Relaxed surfaces of FeOsNbTaSb2 (Pmm2)

Miller indices refer to the conventional cell with roughly a = 4.3 Å, b = 4.3 Å, c = 6.1 Å. A slab's termination, or an adsorbate's site, needn't be the most stable one. Unless it was free, the lattice is the bulk crystal's, which may come from another functional.

A (100) slab (4 Fe, 4 Nb, 4 Os, 8 Sb and 4 Ta atoms), relaxed in r2SCAN with the first 12 atoms held:
24
Lattice="4.2727 0 0 0 6.1072 0 0 0 29.8832" pbc="T T F"
Sb 0 1.442 11.731
Os 2.136 3.061 11.731
Ta 0 4.627 11.731
Nb 2.136 1.481 13.871
Sb 2.136 4.66 13.871
Fe 0 6.104 13.871
Sb 0 1.442 16.012
Os 2.136 3.061 16.012
Ta 0 4.627 16.012
Nb 2.136 1.481 18.152
Sb 2.136 4.66 18.152
Fe 0 6.104 18.152
Sb 0 1.344 7.243
Os 2.136 3.114 7.565
Ta 0 4.636 7.617
Nb 2.136 1.548 9.51
Sb 2.136 4.701 9.638
Fe 0 6.076 9.577
Sb 0 1.476 20.232
Os 2.136 3.036 20.319
Ta 0 4.654 20.353
Fe 0 0.026 22.237
Nb 2.136 1.428 22.343
Sb 2.136 4.551 22.607

A (100) slab (8 Fe, 8 Nb, 8 Os, 16 Sb and 8 Ta atoms), relaxed in r2SCAN:
48
Lattice="4.2727 0 0 0 12.2144 0 0 0 32.0236" pbc="T T F"
Sb 2.136 10.901 7.472
Nb 2.136 1.514 7.579
Fe 0 0.119 7.688
Sb 0 7.482 9.471
Os 2.136 9.192 9.548
Ta 0 10.717 9.542
Os 2.136 3.084 9.619
Sb 0 1.512 9.697
Ta 0 4.639 9.707
Nb 2.136 7.589 11.648
Fe 0 6.055 11.719
Sb 2.136 10.737 11.696
Nb 2.136 1.46 11.769
Sb 2.136 4.659 11.773
Fe 0 12.195 11.768
Sb 0 7.529 13.836
Os 2.136 9.15 13.838
Ta 0 10.706 13.849
Sb 0 1.419 13.906
Os 2.136 3.033 13.899
Ta 0 4.6 13.9
Nb 2.136 1.458 16.046
Sb 2.136 4.636 16.036
Fe 0 6.079 15.991
Nb 2.136 7.565 15.978
Sb 2.136 10.744 15.988
Fe 0 12.186 16.032
Sb 0 7.526 18.118
Os 2.136 9.14 18.124
Ta 0 10.708 18.124
Sb 0 1.422 18.188
Os 2.136 3.043 18.186
Ta 0 4.598 18.174
Sb 2.136 4.63 20.327
Fe 0 6.088 20.255
Nb 2.136 7.567 20.254
Sb 2.136 10.766 20.251
Fe 0 12.162 20.305
Nb 2.136 1.482 20.376
Sb 0 7.619 22.327
Ta 0 10.746 22.316
Os 2.136 9.191 22.405
Os 2.136 3.085 22.476
Ta 0 4.609 22.482
Sb 0 1.375 22.553
Fe 0 6.226 24.336
Nb 2.136 7.621 24.445
Sb 2.136 4.794 24.551

A (101) slab (4 Fe, 4 Nb, 4 Os, 8 Sb and 4 Ta atoms), relaxed in r2SCAN with the first 12 atoms held:
24
Lattice="4.2727 0 0 0 7.4582 0 0 0 27.2443" pbc="T T F"
Sb 2.136 1.359 11.05
Sb 0 4.954 10.955
Fe 0 2.541 11.878
Os 2.136 6.279 11.884
Nb 2.136 3.756 12.73
Ta 0 0.103 12.783
Sb 0 2.496 14.461
Sb 2.136 6.36 14.555
Fe 0 0.084 15.384
Os 2.136 3.821 15.39
Nb 2.136 1.299 16.236
Ta 0 5.104 16.289
Sb 2.136 3.833 7.602
Sb 0 7.408 7.588
Os 2.136 1.302 8.394
Fe 0 4.994 8.432
Ta 0 2.57 9.25
Nb 2.136 6.216 9.217
Sb 0 0.042 18.016
Sb 2.136 3.893 18.065
Fe 0 5.077 18.844
Os 2.136 1.368 18.931
Ta 0 2.681 19.673
Nb 2.136 6.265 19.656

A (010) slab (4 Fe, 4 Nb, 4 Os, 8 Sb and 4 Ta atoms), relaxed in r2SCAN with the first 12 atoms held:
24
Lattice="4.2809 0 0 0 6.1072 0 0 0 29.8544" pbc="T T F"
Sb 0 1.447 11.723
Os 2.14 3.047 11.723
Nb 0 4.626 11.723
Fe 0 0.003 13.859
Ta 2.14 1.48 13.859
Sb 2.14 4.665 13.859
Sb 0 1.447 15.995
Os 2.14 3.047 15.995
Nb 0 4.626 15.995
Fe 0 0.003 18.132
Ta 2.14 1.48 18.132
Sb 2.14 4.665 18.132
Sb 0 1.376 7.263
Os 2.14 3.111 7.583
Nb 0 4.639 7.606
Ta 2.14 1.542 9.511
Sb 2.14 4.711 9.633
Fe 0 6.089 9.568
Sb 0 1.475 20.207
Os 2.14 3.014 20.295
Nb 0 4.663 20.336
Fe 0 0.019 22.221
Ta 2.14 1.443 22.306
Sb 2.14 4.539 22.598

A (011) slab (4 Fe, 4 Nb, 4 Os, 8 Sb and 4 Ta atoms), relaxed in r2SCAN with the first 12 atoms held:
24
Lattice="4.2809 0 0 0 7.4535 0 0 0 27.2256" pbc="T T F"
Nb 0 2.461 10.951
Ta 2.14 6.112 11.004
Os 2.14 1.166 11.857
Fe 0 4.901 11.851
Sb 2.14 3.717 12.679
Sb 0 7.309 12.774
Ta 2.14 1.107 14.505
Nb 0 4.91 14.452
Os 2.14 3.615 15.358
Fe 0 7.351 15.352
Sb 2.14 6.166 16.18
Sb 0 2.305 16.275
Nb 0 0.041 7.567
Ta 2.14 3.635 7.607
Os 2.14 6.172 8.326
Fe 0 2.45 8.395
Sb 2.14 1.255 9.167
Sb 0 4.866 9.238
Ta 2.14 3.565 18.014
Nb 0 7.371 17.983
Fe 0 2.343 18.8
Os 2.14 6.094 18.834
Sb 2.14 1.185 19.626
Sb 0 4.751 19.638

A (112) slab (5 Fe, 5 Nb, 5 Os, 10 Sb and 5 Ta atoms), relaxed in r2SCAN with the first 6 atoms held:
30
Lattice="6.0483 0 0 0.0116 8.5954 0 0 0 23.6107" pbc="T T F"
Sb 4.533 4.3 11.747
Ta 1.503 0.096 11.84
Fe 3.018 2.209 11.804
Nb 1.509 4.328 11.775
Os 3.024 6.514 11.812
Sb 4.528 0.119 11.863
Sb 4.643 8.545 7.262
Sb 4.684 4.386 7.37
Os 3.011 2.182 7.634
Nb 1.574 8.552 7.596
Ta 1.519 4.374 7.695
Fe 3.009 6.469 7.707
Os 0.009 0.06 9.642
Ta 4.504 2.237 9.627
Fe 0.063 4.324 9.642
Nb 4.482 6.456 9.561
Sb 1.493 2.236 9.745
Sb 1.467 6.441 9.669
Sb 1.478 2.176 13.868
Sb 1.472 6.577 13.946
Fe 0.045 0.085 13.979
Nb 4.489 2.198 13.994
Os 0.012 4.378 13.974
Ta 4.487 6.558 14.045
Nb 1.489 0.037 15.935
Fe 2.989 6.54 15.923
Os 3.002 2.257 15.974
Ta 1.556 4.458 16.005
Sb 4.644 0.018 16.229
Sb 4.634 4.479 16.359

A (201) slab (6 Fe, 6 Nb, 6 Os, 12 Sb and 6 Ta atoms), relaxed in r2SCAN with the first 14 atoms held:
36
Lattice="4.2727 0 0 0 12.9429 0 0 0 27.0326" pbc="T T F"
Nb 2.136 5.745 11.503
Sb 0 12.18 11.49
Os 2.136 0.764 12.025
Ta 0 2.243 12.543
Sb 2.136 8.746 12.554
Fe 0 10.108 13.032
Sb 0 5.001 13.51
Nb 2.136 11.509 13.523
Os 2.136 6.528 14.045
Sb 2.136 1.566 14.574
Ta 0 8.006 14.563
Fe 0 2.928 15.052
Nb 2.136 4.329 15.543
Sb 0 10.764 15.53
Sb 0 0.752 7.515
Os 2.136 2.247 8.089
Sb 2.136 10.223 8.605
Ta 0 3.677 8.693
Fe 0 11.594 9.032
Sb 0 6.408 9.361
Nb 2.136 0.053 9.458
Os 2.136 7.97 10.033
Ta 0 9.396 10.487
Sb 2.136 2.979 10.591
Fe 0 4.293 11.014
Os 2.136 12.244 16.082
Ta 0 0.815 16.616
Sb 2.136 7.368 16.597
Fe 0 8.692 17.044
Sb 0 3.664 17.521
Nb 2.136 10.094 17.565
Os 2.136 5.159 18.099
Ta 0 6.633 18.474
Sb 2.136 12.917 18.749
Fe 0 1.599 18.876
Nb 2.136 2.824 19.379

A (021) slab (6 Fe, 6 Nb, 6 Os, 12 Sb and 6 Ta atoms), relaxed in r2SCAN with the first 14 atoms held:
36
Lattice="4.2809 0 0 0 12.9402 0 0 0 26.9865" pbc="T T F"
Nb 0 0.718 11.483
Sb 2.14 7.225 11.47
Os 2.14 12.167 12.005
Ta 2.14 4.219 12.522
Sb 0 10.657 12.533
Fe 0 2.825 13.01
Sb 2.14 1.46 13.487
Nb 0 7.894 13.5
Os 2.14 6.403 14.021
Sb 0 4.893 14.549
Ta 2.14 11.394 14.538
Fe 0 10 15.026
Nb 0 2.129 15.516
Sb 2.14 8.636 15.503
Nb 0 12.334 7.625
Os 2.14 10.905 8.075
Sb 0 9.152 8.365
Ta 2.14 2.8 8.561
Fe 0 1.413 9.018
Sb 2.14 0.106 9.495
Nb 0 6.512 9.536
Os 2.14 4.987 9.962
Ta 2.14 9.983 10.442
Sb 0 3.513 10.498
Fe 0 8.56 10.982
Os 2.14 0.629 16.033
Sb 0 12.089 16.474
Ta 2.14 5.6 16.589
Fe 0 4.238 17
Nb 0 9.365 17.57
Sb 2.14 2.839 17.659
Os 2.14 7.882 18.042
Sb 0 6.357 18.428
Ta 2.14 12.874 18.471
Fe 0 11.48 18.85
Sb 2.14 10.184 19.473

A (102) slab (10 Fe, 10 Nb, 10 Os, 20 Sb and 10 Ta atoms), relaxed in r2SCAN with the first 24 atoms held:
60
Lattice="8.5454 0 0 4.2727 10.5168 0 0 0 26.1622" pbc="T T F"
Sb 4.273 4.39 11.148
Sb 8.545 4.39 11.148
Fe 4.273 6.972 11.214
Fe 8.545 6.972 11.214
Ta 4.273 9.572 11.254
Ta 8.545 9.572 11.254
Nb 6.409 6.11 12.422
Nb 10.682 6.11 12.422
Sb 2.136 0.779 12.525
Sb 6.409 0.779 12.525
Os 2.136 3.45 12.465
Os 6.409 3.45 12.465
Sb 4.273 7.875 13.634
Sb 8.545 7.875 13.634
Ta 4.273 2.541 13.74
Ta 8.545 2.541 13.74
Fe 4.273 10.457 13.7
Fe 8.545 10.457 13.7
Nb 6.409 9.595 14.908
Nb 10.682 9.595 14.908
Sb 2.136 4.264 15.01
Sb 6.409 4.264 15.01
Os 6.409 6.935 14.951
Os 10.682 6.935 14.951
Sb 2.141 4.275 7.452
Sb 6.439 4.357 7.528
Nb 6.449 9.64 7.533
Os 10.807 6.929 7.63
Os 6.316 7.062 7.632
Sb 8.549 1.077 8.498
Nb 4.144 8.804 8.522
Sb 4.318 0.911 8.613
Ta 4.255 5.941 8.737
Ta 8.555 6.072 8.723
Fe 4.267 3.477 8.763
Fe 8.559 3.574 8.772
Nb 2.153 2.627 9.908
Nb 6.411 2.618 9.906
Os 6.374 10.422 9.924
Os 10.735 10.457 9.943
Sb 6.468 7.764 10.11
Sb 10.583 7.789 10.089
Sb 4.273 0.869 16.14
Sb 8.545 0.869 16.139
Fe 4.273 3.39 16.151
Fe 8.545 3.389 16.153
Ta 4.272 6.028 16.262
Ta 8.545 6.028 16.262
Nb 2.136 2.598 17.42
Nb 6.41 2.598 17.42
Os 6.409 10.422 17.433
Os 10.681 10.422 17.434
Sb 6.41 7.722 17.523
Sb 10.681 7.722 17.524
Fe 4.273 6.93 18.474
Fe 8.545 6.929 18.475
Ta 4.273 9.497 18.55
Sb 4.273 4.259 18.619
Sb 8.546 4.259 18.62
Ta 8.545 9.498 18.551
